Relaxed surfaces of Ta2N3 (Ia-3)

Miller indices refer to the conventional cell with roughly a = 9.8 Å. A slab's termination, or an adsorbate's site, needn't be the most stable one. Unless it was free, the lattice is the bulk crystal's, which may come from another functional.

A (111) slab (96 N and 64 Ta atoms), relaxed in r2SCAN with the first 74 atoms held:
160
Lattice="13.7998 0 0 6.8999 11.9509 0 0 0 25.3833" pbc="T T F"
N 6.55 0.07 10.56
N 10.464 5.638 10.56
N 3.685 6.244 10.56
N 3.8 0.005 10.651
N 11.895 3.288 10.651
N 5.005 8.658 10.651
N 13.564 6.047 10.838
N 15.581 8.724 10.838
N 12.254 9.131 10.838
Ta 8.358 1.15 11.065
Ta 3.717 4.138 11.065
Ta 8.625 6.663 11.065
Ta 15.525 6.663 11.065
Ta 11.808 7.126 11.065
Ta 14.067 10.113 11.065
Ta 6.9 3.984 11.283
Ta 13.8 3.984 11.283
Ta 10.35 9.959 11.283
Ta 17.25 9.959 11.283
Ta 1.992 0.842 11.501
Ta 5.175 1.304 11.501
Ta 12.075 1.304 11.501
Ta 10.083 3.83 11.501
Ta 5.442 6.817 11.501
Ta 6.633 9.805 11.501
N 14.035 1.92 11.728
N 8.445 10.787 11.728
N 18.919 11.195 11.728
N 15.704 4.679 11.915
N 10 7.962 11.915
N 15.695 11.261 11.915
N 10.115 1.724 12.006
N 3.335 2.33 12.006
N 7.25 7.898 12.006
N 7.014 2.122 12.3
N 5.231 4.815 12.3
N 8.455 5.013 12.3
N 12.245 6.937 13.084
N 15.469 7.136 13.084
N 13.685 9.829 13.084
N 13.45 4.053 13.377
N 17.364 9.621 13.377
N 10.585 10.227 13.377
N 5.005 0.69 13.468
N 10.7 3.989 13.468
N 4.995 7.272 13.468
N 1.781 0.756 13.655
N 12.254 1.164 13.655
N 6.665 10.031 13.655
Ta 14.067 2.146 13.882
Ta 15.258 5.134 13.882
Ta 10.617 8.121 13.882
Ta 8.625 10.647 13.882
Ta 15.525 10.647 13.882
Ta 18.708 11.109 13.882
Ta 3.45 1.992 14.1
Ta 10.35 1.992 14.1
Ta 6.9 7.967 14.1
Ta 13.8 7.967 14.1
Ta 6.633 1.838 14.318
Ta 8.892 4.825 14.318
Ta 5.175 5.288 14.318
Ta 12.075 5.288 14.318
Ta 16.983 7.813 14.318
Ta 12.342 10.801 14.318
N 8.445 2.82 14.545
N 5.119 3.227 14.545
N 7.135 5.904 14.545
N 15.695 3.293 14.732
N 8.804 8.663 14.732
N 16.9 11.946 14.732
N 17.014 5.707 14.823
N 10.235 6.313 14.823
N 14.15 11.881 14.823
N 13.887 1.951 7.537
N 8.546 10.9 7.537
N 18.966 11.051 7.537
N 3.542 1.757 7.913
N 6.684 2.069 7.879
N 10.507 2.189 7.913
N 11.925 4.741 7.925
N 8.666 4.754 7.879
N 5.349 5.128 7.879
N 6.651 8.005 7.913
N 17.531 7.957 7.925
N 11.943 11.204 7.925
Ta 0 0 8.146
Ta 8.608 2.741 8.343
Ta 4.97 3.125 8.343
Ta 7.121 6.085 8.343
Ta 6.733 0.121 8.573
Ta 10.71 0.26 8.634
Ta 1.77 2.546 8.634
Ta 12.378 2.891 8.562
Ta 10.328 5.77 8.573
Ta 3.639 6.059 8.573
Ta 8.219 9.145 8.634
Ta 18.907 9.275 8.562
Ta 10.114 11.737 8.562
N 15.303 6.679 8.672
N 11.932 7.31 8.672
N 14.164 9.913 8.672
Ta 13.502 5.849 8.844
Ta 15.783 8.769 8.844
Ta 12.114 9.284 8.844
N 8.698 0.611 9.017
N 3.08 4.113 9.017
N 8.922 7.227 9.017
N 14.14 3.944 9.242
N 10.146 9.684 9.242
N 17.113 10.274 9.242
N 1.484 0.791 9.507
N 12.373 0.889 9.507
N 6.843 10.27 9.507
N 5.298 2.939 10.266
N 8.605 3.119 10.266
N 6.796 5.893 10.266
N 13.903 6.058 15.117
N 12.095 8.832 15.117
N 15.401 9.011 15.117
N 13.856 1.681 15.876
N 8.327 11.062 15.876
N 19.216 11.16 15.876
N 3.586 1.677 16.142
N 10.554 2.267 16.142
N 6.559 8.007 16.142
N 11.778 4.724 16.366
N 17.62 7.838 16.366
N 12.002 11.34 16.366
Ta 8.586 2.667 16.54
Ta 4.916 3.182 16.54
Ta 7.197 6.102 16.54
N 6.535 2.038 16.712
Ta 12.48 2.806 16.749
N 8.767 4.641 16.712
N 5.397 5.272 16.712
Ta 18.929 9.405 16.749
Ta 9.99 11.691 16.749
Ta 10.586 0.214 16.822
Ta 1.792 2.676 16.822
Ta 17.061 5.892 16.81
Ta 10.372 6.181 16.81
Ta 8.321 9.06 16.822
Ta 13.967 11.829 16.81
Ta 13.578 5.866 17.04
Ta 15.73 8.826 17.04
Ta 12.091 9.21 17.04
Ta 0 0 17.237
N 8.757 0.747 17.458
N 14.049 3.946 17.471
N 3.168 3.994 17.458
N 15.35 6.823 17.504
N 8.775 7.21 17.458
N 12.034 7.196 17.504
N 10.193 9.762 17.471
N 14.015 9.882 17.504
N 17.158 10.194 17.471
N 1.733 0.9 17.847
N 12.154 1.051 17.847
N 6.812 10 17.847

A (110) slab (48 N and 32 Ta atoms), relaxed in r2SCAN with the first 33 atoms held:
80
Lattice="8.4506 0 0 -2.8169 7.9673 0 0 0 27.5916" pbc="T T F"
Ta 4.007 2.679 11.167
N 6.026 3.152 11.223
Ta -1.626 6.663 11.167
N 1.854 2.82 11.346
N -0.392 5.013 11.337
Ta 6.824 1.15 11.434
N -0.685 7.898 12.542
Ta 4.007 6.13 12.625
N 1.854 5.904 12.657
N -0.392 2.122 12.777
Ta 4.225 0 12.892
Ta -1.408 3.984 12.892
N 6.026 5.845 13.006
N 3.78 2.063 13.127
N 6.319 0.07 13.242
Ta 1.626 1.838 13.159
Ta -1.19 6.817 14.35
N 6.026 2.954 14.447
N 3.78 5.148 14.437
Ta 7.26 1.304 14.617
N -0.392 4.815 14.561
Ta 1.626 5.288 14.617
N 1.854 3.227 14.673
N 0.776 0.69 14.787
N 0.776 7.272 14.796
Ta 4.007 3.142 14.884
N 6.41 0.005 15.992
Ta 6.824 4.138 16.075
N -2.132 6.244 16.107
N 3.502 1.654 16.227
Ta 1.408 1.992 16.342
Ta 4.225 5.975 16.342
N -0.685 2.33 16.456
N 0.886 1.3 7.561
N 6.747 3.219 7.571
N 3.508 4.612 7.635
N 0.332 6.762 7.56
N 5.262 0.984 7.781
Ta 7.29 1.254 7.919
Ta 4.778 3.039 7.914
N 4.823 7.224 7.916
Ta 1.677 5.316 8
Ta -1.478 7.291 8.109
Ta 4.077 0.106 9.022
N 0.748 4.003 9.062
N 3.449 2.236 9.238
Ta 4.373 5.818 9.172
Ta 1.448 2.066 9.277
N -1.977 5.726 9.327
Ta 6.959 3.797 9.516
N 2.274 6.377 9.586
N 7.801 1.721 9.743
N 1.976 0.097 9.847
Ta 1.608 4.801 10.904
N 4.816 0.698 11.022
N 4.875 7.258 11.025
N 3.769 4.736 11.156
N 2.086 5.755 16.53
N 4.898 3.941 16.615
Ta 1.703 7.874 16.553
N 1.939 3.345 17.807
N -0.724 4.746 17.83
N 1.107 0.778 17.917
Ta 7.388 0.988 17.951
Ta -1.55 6.716 18.07
N 5.308 1.197 18.199
N 4.792 6.966 18.164
Ta 4.001 3.042 18.263
N 0.56 7.106 18.259
Ta 1.671 5.232 18.605
Ta 1.303 2.349 19.421
Ta 4.356 0.204 19.528
N 7.693 2.054 19.524
N 5.217 3.763 19.562
Ta -1.212 4.17 19.586
Ta 4.393 5.668 19.576
N 3.054 1.631 19.946
N -1.926 6.034 19.898
N 2.64 6.506 20.001
N 0.759 4.176 20.104
